Relaxed surfaces of Mn4GeSb (P4mm)

Miller indices refer to the conventional cell with roughly a = 4.0 Å, c = 6.5 Å. A slab's termination, or an adsorbate's site, needn't be the most stable one. Unless it was free, the lattice is the bulk crystal's, which may come from another functional.

A (001) slab (2 Ge, 8 Mn and 2 Sb atoms, net moment 0.1 μB), relaxed in r2SCAN with the first 4 atoms held:
12
Lattice="3.9989 0 0 0 3.9989 0 0 0 24.9046" pbc="T T F"
Sb 0 0 10.941
Mn 1.999 1.999 11.272
Mn 0 0 13.633
Ge 1.999 1.999 13.865
Mn 0 0 7.183
Ge 1.999 1.999 7.306
Mn 1.999 0 9.015
Mn 0 1.999 9.015
Mn 1.999 0 15.532
Mn 0 1.999 15.532
Mn 1.999 1.999 17.401
Sb 0 0 17.61
